Relaxed surfaces of Pd6Al (R-3m)

Miller indices refer to the conventional cell with roughly a = 4.4 Å, c = 18.9 Å. A slab's termination, or an adsorbate's site, needn't be the most stable one. Unless it was free, the lattice is the bulk crystal's, which may come from another functional.

A (11-20) slab (5 Al and 30 Pd atoms), relaxed in r2SCAN with the first 7 atoms held:
35
Lattice="6.7325 0 0 -2.8487 7.03 0 0 0 23.0387" pbc="T T F"
Al 0 0 11.519
Pd 2.398 0.972 11.519
Pd 5.01 2.03 11.519
Pd 0.73 3.024 11.519
Pd 3.154 4.006 11.519
Pd -1.127 5 11.519
Pd 1.486 6.058 11.519
Pd 2.354 0.94 7.093
Pd 0.708 3.046 7.065
Pd 3.176 3.984 7.065
Pd 1.53 6.09 7.093
Pd 5.001 1.973 7.215
Pd -1.117 5.057 7.215
Al 0 0 7.421
Pd 4.613 0.45 9.342
Pd 0.308 1.583 9.348
Pd 2.935 2.538 9.296
Al -1.424 3.515 9.289
Pd 0.948 4.492 9.296
Pd 3.576 5.447 9.348
Pd -0.729 6.58 9.342
Pd 4.613 0.45 13.697
Pd 0.308 1.583 13.691
Pd 2.935 2.538 13.743
Al -1.424 3.515 13.749
Pd 0.948 4.492 13.743
Pd 3.576 5.447 13.691
Pd -0.729 6.58 13.697
Al 0 0 15.618
Pd 5.001 1.973 15.823
Pd -1.117 5.057 15.823
Pd 2.354 0.94 15.946
Pd 1.53 6.09 15.946
Pd 0.708 3.046 15.974
Pd 3.176 3.984 15.974

A (10-17) slab (5 Al and 30 Pd atoms), relaxed in r2SCAN with the first 7 atoms held:
35
Lattice="4.3793 0 0 -2.1897 10.828 0 0 0 23.1639" pbc="T T F"
Pd 2.19 4.667 11.511
Pd 2.19 7.744 11.535
Pd 2.19 1.54 11.558
Pd 0 6.147 11.606
Al 0 9.258 11.582
Pd 2.19 10.771 11.629
Pd 0 3.02 11.653
Pd 0 6.099 7.058
Pd 2.19 10.789 7.145
Pd 2.19 1.644 7.221
Pd 0 9.188 7.231
Pd 2.19 4.548 7.262
Al 0 3.063 7.438
Pd 2.19 7.516 7.351
Pd 0 1.483 9.347
Pd 0 4.717 9.332
Pd 2.19 9.272 9.318
Pd 2.19 3.054 9.445
Al 2.19 6.141 9.433
Pd 0 7.631 9.421
Pd 0 10.713 9.494
Pd 2.19 0.056 13.743
Al 0 1.546 13.731
Pd 0 4.633 13.719
Pd 0 7.803 13.67
Pd 2.19 2.97 13.832
Pd 2.19 6.205 13.817
Pd 2.19 9.243 13.846
Al 2.19 4.625 15.726
Pd 0 0.172 15.813
Pd 0 3.14 15.902
Pd 0 6.043 15.943
Pd 0 9.328 15.933
Pd 2.19 7.726 16.019
Pd 2.19 1.588 16.106

A (10-14) slab (8 Al and 48 Pd atoms), relaxed in r2SCAN with the first 22 atoms held:
56
Lattice="8.0315 0 0 0 8.7587 0 0 0 26.066" pbc="T T F"
Pd 5.387 2.19 10.91
Pd 5.387 6.569 10.91
Pd 6.786 0 11.404
Pd 6.786 4.379 11.404
Pd 0.378 2.19 11.716
Pd 0.378 6.569 11.716
Pd 1.776 0 12.209
Pd 1.776 4.379 12.209
Pd 3.332 2.19 12.576
Pd 3.332 6.569 12.576
Al 4.776 0 13.033
Al 4.776 4.379 13.033
Pd 6.219 2.19 13.49
Pd 6.219 6.569 13.49
Pd 7.775 0 13.857
Pd 7.775 4.379 13.857
Pd 1.142 2.19 14.35
Pd 1.142 6.569 14.35
Pd 2.766 0 14.662
Pd 2.766 4.379 14.662
Pd 4.164 2.19 15.156
Pd 4.164 6.569 15.156
Al 0.028 0 7.682
Pd 1.56 2.166 7.826
Pd 1.56 6.593 7.826
Pd 3.041 0 7.894
Pd 3.023 4.379 7.935
Pd 4.338 2.215 8.498
Pd 4.338 6.543 8.498
Pd 5.791 0 8.638
Pd 5.95 4.379 8.847
Pd 7.344 2.089 9.164
Pd 7.344 6.67 9.164
Pd 0.879 4.379 9.575
Pd 1.105 0 9.764
Al 2.407 2.262 10.171
Al 2.407 6.496 10.171
Pd 3.833 4.379 10.547
Pd 3.839 0 10.557
Pd 5.718 0 15.519
Pd 5.712 4.379 15.509
Al 7.144 2.117 15.895
Al 7.144 6.642 15.895
Pd 0.415 4.379 16.302
Pd 0.642 0 16.491
Pd 2.207 2.291 16.902
Pd 2.207 6.468 16.902
Pd 3.602 0 17.219
Pd 3.76 4.379 17.428
Pd 5.214 2.164 17.568
Pd 5.214 6.595 17.568
Pd 6.529 0 18.13
Pd 7.992 2.213 18.24
Pd 6.511 4.379 18.172
Pd 7.992 6.545 18.24
Al 1.492 4.379 18.384

A (0 1 -1 14) slab (9 Al and 54 Pd atoms), relaxed in r2SCAN:
63
Lattice="4.3793 0 0 0 18.7666 0 0 0 24.5318" pbc="T T F"
Pd 0 6.192 7.21
Pd 0 8.824 7.276
Pd 0 16.804 7.254
Pd 0 0.827 7.389
Pd 0 14.043 7.474
Al 0 11.499 7.723
Pd 0 3.58 7.75
Pd 2.19 10.199 8.14
Pd 2.19 18.244 8.143
Pd 2.19 2.166 8.29
Pd 2.19 15.581 8.312
Al 2.19 7.659 8.406
Pd 2.19 12.87 8.432
Pd 2.19 5.122 8.487
Pd 0 17.925 9.603
Pd 0 7.126 9.654
Pd 0 9.912 9.713
Pd 0 1.845 9.899
Pd 0 12.634 9.942
Pd 0 15.34 9.913
Al 0 4.573 9.968
Al 2.19 0.749 10.759
Pd 2.19 8.862 10.845
Pd 2.19 3.422 10.852
Pd 2.19 6.177 11.014
Pd 2.19 14.222 10.951
Pd 2.19 16.958 11.028
Pd 2.19 11.587 11.176
Pd 0 18.735 12.067
Pd 0 8.016 12.223
Pd 0 10.639 12.198
Pd 0 2.739 12.334
Pd 0 5.362 12.309
Al 0 16.072 12.266
Pd 0 13.409 12.465
Pd 2.19 1.79 13.355
Pd 2.19 7.201 13.518
Pd 2.19 15.187 13.504
Pd 2.19 17.922 13.581
Pd 2.19 4.516 13.686
Pd 2.19 9.956 13.68
Al 2.19 12.629 13.773
Pd 0 0.743 14.59
Al 0 8.805 14.564
Pd 0 11.533 14.633
Pd 0 16.804 14.619
Pd 0 3.466 14.819
Pd 0 6.252 14.877
Pd 0 14.219 14.928
Pd 2.19 8.255 16.045
Pd 2.19 0.508 16.1
Al 2.19 5.718 16.126
Pd 2.19 11.212 16.242
Pd 2.19 16.564 16.22
Pd 2.19 3.179 16.392
Pd 2.19 13.9 16.389
Al 0 1.879 16.809
Pd 0 9.798 16.781
Pd 0 12.551 17.143
Pd 0 18.102 17.057
Pd 0 4.554 17.255
Pd 0 7.186 17.322
Pd 0 15.34 17.278

A (10-10) slab (9 Al and 54 Pd atoms), relaxed in r2SCAN with the first 21 atoms held:
63
Lattice="4.3793 0 0 0 18.719 0 0 0 24.3937" pbc="T T F"
Al 2.19 0 10.933
Pd 2.19 2.587 10.933
Pd 2.19 5.406 10.933
Pd 2.19 8.051 10.933
Pd 2.19 10.668 10.933
Pd 2.19 13.313 10.933
Pd 2.19 16.132 10.933
Pd 0 0.833 12.197
Pd 0 3.652 12.197
Al 0 6.24 12.197
Pd 0 8.827 12.197
Pd 0 11.646 12.197
Pd 0 14.291 12.197
Pd 0 16.907 12.197
Pd 2.19 1.812 13.461
Pd 2.19 4.428 13.461
Pd 2.19 7.073 13.461
Pd 2.19 9.892 13.461
Al 2.19 12.479 13.461
Pd 2.19 15.067 13.461
Pd 2.19 17.886 13.461
Pd 0 2.691 7.201
Pd 0 5.467 7.322
Pd 0 8.063 7.275
Pd 0 10.704 7.267
Pd 0 16.214 7.317
Pd 0 13.363 7.503
Al 0 0.114 7.57
Pd 2.19 1.373 8.137
Pd 2.19 4.059 8.17
Pd 2.19 14.722 8.223
Pd 2.19 17.438 8.219
Pd 2.19 9.096 8.319
Al 2.19 6.585 8.43
Pd 2.19 11.9 8.419
Pd 0 1.628 9.676
Pd 0 4.277 9.676
Pd 0 9.807 9.709
Pd 0 14.948 9.72
Pd 0 6.973 9.764
Al 0 12.34 9.752
Pd 0 17.673 9.766
Al 0 0.14 14.641
Pd 0 5.506 14.63
Pd 0 13.525 14.627
Pd 0 2.672 14.685
Pd 0 8.202 14.718
Pd 0 10.851 14.717
Pd 0 16.25 14.673
Pd 2.19 0.579 15.975
Al 2.19 5.895 15.964
Pd 2.19 3.383 16.074
Pd 2.19 8.42 16.223
Pd 2.19 13.761 16.174
Pd 2.19 16.477 16.171
Pd 2.19 11.106 16.257
Al 0 12.366 16.823
Pd 0 17.836 16.891
Pd 0 1.776 17.127
Pd 0 4.416 17.119
Pd 0 7.012 17.071
Pd 0 14.984 17.077
Pd 0 9.788 17.192
